Relaxed structures: TiFe2Si

Films of TiFe2Si with (110) faces were cut to different thicknesses. Each has the bulk's composition, and bare surfaces. The in-plane lattice was held at the bulk's, and all atoms relaxed.

TiFe2Si (Fm-3m), relaxed in BEEF-vdW (VASP):
{"group": "Fm-3m", "cell": {"a": 5.69}, "sites": [["Fe", "8c", 0.25, 0.25, 0.25], ["Si", "4b", 0, 0, 0.5], ["Ti", "4a", 0, 0, 0]]}

The (110) surface of TiFe2Si (Fm-3m), 4.0 Å film, spin-polarized, relaxed in r2SCAN (our DFT code) (doubtful):
8
Lattice="3.9913 0 0 0 5.6445 0 0 0 14.9894" pbc="T T F"
Ti 1.996 2.822 6.207
Si 1.996 0 6.443
Fe 0 1.246 6.688
Fe 0 4.398 6.688
Fe 1.996 1.576 8.302
Fe 1.996 4.068 8.302
Si 0 2.822 8.546
Ti 0 0 8.783

The (110) surface of TiFe2Si (Fm-3m), 4.0 Å film, spin-polarized, relaxed in PBEsol (Quantum ESPRESSO) (doubtful):
8
Lattice="3.9783 0 0 0 5.6262 0 0 0 14.9894" pbc="T T F"
Ti 1.989 2.813 6.348
Si 1.989 0 6.514
Fe 0 1.245 6.637
Fe 0 4.381 6.637
Fe 1.989 1.568 8.352
Fe 1.989 4.058 8.352
Si 0 2.813 8.476
Ti 0 0 8.641

The (110) surface of TiFe2Si (Fm-3m), 4.0 Å film, spin-polarized, relaxed in BEEF-vdW (VASP) (doubtful):
8
Lattice="4.0233 0 0 0 5.6898 0 0 0 14.9894" pbc="T T F"
Ti 2.012 2.845 6.334
Si 2.012 0 6.483
Fe 0 1.276 6.618
Fe 0 4.413 6.618
Fe 2.012 1.568 8.372
Fe 2.012 4.121 8.372
Si 0 2.845 8.507
Ti 0 0 8.655

The (110) surface of TiFe2Si (Fm-3m), 4.0 Å film, spin-polarized, relaxed in r2SCAN+rVV10 (our DFT code) (doubtful):
8
Lattice="3.983 0 0 0 5.6328 0 0 0 14.9894" pbc="T T F"
Ti 1.991 2.816 6.201
Si 1.991 0 6.436
Fe 0 1.244 6.692
Fe 0 4.388 6.692
Fe 1.991 1.572 8.298
Fe 1.991 4.061 8.298
Si 0 2.816 8.554
Ti 0 0 8.788

The (110) surface of TiFe2Si (Fm-3m), 6.0 Å film, relaxed in r2SCAN (our DFT code) (doubtful):
12
Lattice="3.9913 0 0 0 5.6445 0 0 0 16.9788" pbc="T T F"
Ti 1.996 2.822 6.422
Si 1.996 0 6.507
Fe 0 1.338 6.583
Fe 0 4.307 6.583
Ti 0 0 8.489
Fe 1.996 1.467 8.489
Si 0 2.822 8.489
Fe 1.996 4.178 8.489
Fe 0 1.338 10.396
Fe 0 4.307 10.396
Si 1.996 0 10.471
Ti 1.996 2.822 10.557

The (110) surface of TiFe2Si (Fm-3m), 6.0 Å film, relaxed in PBEsol (Quantum ESPRESSO) (doubtful):
12
Lattice="3.9783 0 0 0 5.6262 0 0 0 16.9788" pbc="T T F"
Ti 1.989 2.813 6.417
Si 1.989 0 6.507
Fe 0 1.331 6.592
Fe 0 4.295 6.592
Ti 0 0 8.489
Fe 1.989 1.468 8.489
Si 0 2.813 8.489
Fe 1.989 4.159 8.489
Fe 0 1.331 10.386
Fe 0 4.295 10.386
Si 1.989 0 10.472
Ti 1.989 2.813 10.562

The (110) surface of TiFe2Si (Fm-3m), 6.0 Å film, relaxed in BEEF-vdW (VASP) (doubtful):
12
Lattice="4.0233 0 0 0 5.6898 0 0 0 16.9788" pbc="T T F"
Ti 2.012 2.845 6.394
Si 2.012 0 6.487
Fe 0 1.35 6.562
Fe 0 4.34 6.562
Ti 0 0 8.489
Fe 2.012 1.482 8.489
Si 0 2.845 8.489
Fe 2.012 4.208 8.489
Fe 0 1.35 10.417
Fe 0 4.34 10.417
Si 2.012 0 10.492
Ti 2.012 2.845 10.585

The (110) surface of TiFe2Si (Fm-3m), 6.0 Å film, relaxed in r2SCAN+rVV10 (our DFT code) (doubtful):
12
Lattice="3.983 0 0 0 5.6328 0 0 0 16.9788" pbc="T T F"
Ti 1.991 2.816 6.421
Si 1.991 0 6.508
Fe 0 1.335 6.584
Fe 0 4.297 6.584
Ti 0 0 8.489
Fe 1.991 1.463 8.489
Si 0 2.816 8.489
Fe 1.991 4.169 8.489
Fe 0 1.335 10.394
Fe 0 4.297 10.394
Si 1.991 0 10.471
Ti 1.991 2.816 10.558

The (110) surface of TiFe2Si (Fm-3m), 8.0 Å film, relaxed in r2SCAN (our DFT code):
16
Lattice="3.9913 0 0 0 5.6445 0 0 0 18.9682" pbc="T T F"
Ti 1.996 2.822 6.408
Si 1.996 0 6.509
Fe 0 1.323 6.578
Fe 0 4.321 6.578
Si 0 2.822 8.444
Ti 0 0 8.518
Fe 1.996 1.436 8.465
Fe 1.996 4.209 8.465
Ti 1.996 2.822 10.45
Si 1.996 0 10.525
Fe 0 1.387 10.503
Fe 0 4.258 10.503
Fe 1.996 1.499 12.39
Fe 1.996 4.146 12.39
Si 0 2.822 12.459
Ti 0 0 12.56

The (110) surface of TiFe2Si (Fm-3m), 8.0 Å film, relaxed in PBEsol (Quantum ESPRESSO):
16
Lattice="3.9783 0 0 0 5.6262 0 0 0 18.9682" pbc="T T F"
Ti 1.989 2.813 6.405
Si 1.989 0 6.508
Fe 0 1.316 6.591
Fe 0 4.31 6.591
Ti 0 0 8.523
Fe 1.989 1.435 8.466
Si 0 2.813 8.453
Fe 1.989 4.191 8.466
Ti 1.989 2.813 10.445
Si 1.989 0 10.515
Fe 0 1.378 10.502
Fe 0 4.248 10.502
Fe 1.989 1.497 12.378
Fe 1.989 4.129 12.378
Si 0 2.813 12.46
Ti 0 0 12.563

The (110) surface of TiFe2Si (Fm-3m), 8.0 Å film, relaxed in BEEF-vdW (VASP):
16
Lattice="4.0233 0 0 0 5.6898 0 0 0 18.9682" pbc="T T F"
Ti 2.012 2.845 6.369
Si 2.012 0 6.472
Fe 0 1.335 6.548
Fe 0 4.355 6.548
Si 0 2.845 8.44
Ti 0 0 8.51
Fe 2.012 1.45 8.452
Fe 2.012 4.24 8.452
Si 2.012 0 10.528
Fe 0 1.395 10.517
Ti 2.012 2.845 10.458
Fe 0 4.295 10.517
Fe 2.012 1.51 12.42
Fe 2.012 4.179 12.42
Si 0 2.845 12.496
Ti 0 0 12.599

The (110) surface of TiFe2Si (Fm-3m), 8.0 Å film, relaxed in r2SCAN+rVV10 (our DFT code):
16
Lattice="3.983 0 0 0 5.6328 0 0 0 18.9682" pbc="T T F"
Ti 1.991 2.816 6.409
Si 1.991 0 6.511
Fe 0 1.321 6.582
Fe 0 4.312 6.582
Si 0 2.816 8.446
Ti 0 0 8.521
Fe 1.991 1.432 8.467
Fe 1.991 4.2 8.467
Ti 1.991 2.816 10.448
Si 1.991 0 10.522
Fe 0 1.384 10.501
Fe 0 4.249 10.501
Fe 1.991 1.495 12.387
Fe 1.991 4.137 12.387
Si 0 2.816 12.458
Ti 0 0 12.56

The (110) surface of TiFe2Si (Fm-3m), 9.9 Å film, relaxed in r2SCAN (our DFT code):
20
Lattice="3.9913 0 0 0 5.6445 0 0 0 20.9576" pbc="T T F"
Ti 1.996 2.822 6.404
Si 1.996 0 6.506
Fe 0 1.316 6.575
Fe 0 4.329 6.575
Si 0 2.822 8.443
Ti 0 0 8.506
Fe 1.996 1.44 8.47
Fe 1.996 4.204 8.47
Si 1.996 0 10.479
Fe 0 1.421 10.479
Ti 1.996 2.822 10.479
Fe 0 4.224 10.479
Ti 0 0 12.451
Fe 1.996 1.44 12.488
Si 0 2.822 12.515
Fe 1.996 4.204 12.488
Fe 0 1.316 14.382
Fe 0 4.329 14.382
Si 1.996 0 14.452
Ti 1.996 2.822 14.554

The (110) surface of TiFe2Si (Fm-3m), 9.9 Å film, relaxed in PBEsol (Quantum ESPRESSO):
20
Lattice="3.9783 0 0 0 5.6262 0 0 0 20.9576" pbc="T T F"
Ti 1.989 2.813 6.408
Si 1.989 0 6.51
Fe 0 1.312 6.592
Fe 0 4.314 6.592
Ti 0 0 8.51
Fe 1.989 1.438 8.476
Si 0 2.813 8.455
Fe 1.989 4.188 8.476
Si 1.989 0 10.479
Fe 0 1.414 10.479
Ti 1.989 2.813 10.479
Fe 0 4.212 10.479
Ti 0 0 12.448
Fe 1.989 1.438 12.482
Si 0 2.813 12.503
Fe 1.989 4.188 12.482
Si 1.989 0 14.447
Fe 0 1.312 14.366
Fe 0 4.314 14.366
Ti 1.989 2.813 14.549

The (110) surface of TiFe2Si (Fm-3m), 9.9 Å film, relaxed in BEEF-vdW (VASP):
20
Lattice="4.0233 0 0 0 5.6898 0 0 0 20.9576" pbc="T T F"
Ti 2.012 2.845 6.361
Si 2.012 0 6.464
Fe 0 1.329 6.536
Fe 0 4.361 6.536
Si 0 2.845 8.429
Ti 0 0 8.487
Fe 2.012 1.454 8.45
Fe 2.012 4.236 8.45
Si 2.012 0 10.479
Fe 0 1.431 10.479
Ti 2.012 2.845 10.479
Fe 0 4.259 10.479
Ti 0 0 12.471
Fe 2.012 1.454 12.508
Si 0 2.845 12.529
Fe 2.012 4.236 12.508
Fe 0 1.329 14.421
Fe 0 4.361 14.421
Si 2.012 0 14.494
Ti 2.012 2.845 14.597

The (110) surface of TiFe2Si (Fm-3m), 9.9 Å film, relaxed in r2SCAN+rVV10 (our DFT code):
20
Lattice="3.983 0 0 0 5.6328 0 0 0 20.9576" pbc="T T F"
Ti 1.991 2.816 6.406
Si 1.991 0 6.51
Fe 0 1.313 6.58
Fe 0 4.319 6.58
Si 0 2.816 8.447
Ti 0 0 8.51
Fe 1.991 1.437 8.473
Fe 1.991 4.196 8.473
Si 1.991 0 10.479
Fe 0 1.418 10.479
Ti 1.991 2.816 10.479
Fe 0 4.215 10.479
Ti 0 0 12.447
Fe 1.991 1.437 12.484
Si 0 2.816 12.511
Fe 1.991 4.196 12.484
Si 1.991 0 14.448
Fe 0 1.313 14.377
Fe 0 4.319 14.377
Ti 1.991 2.816 14.552
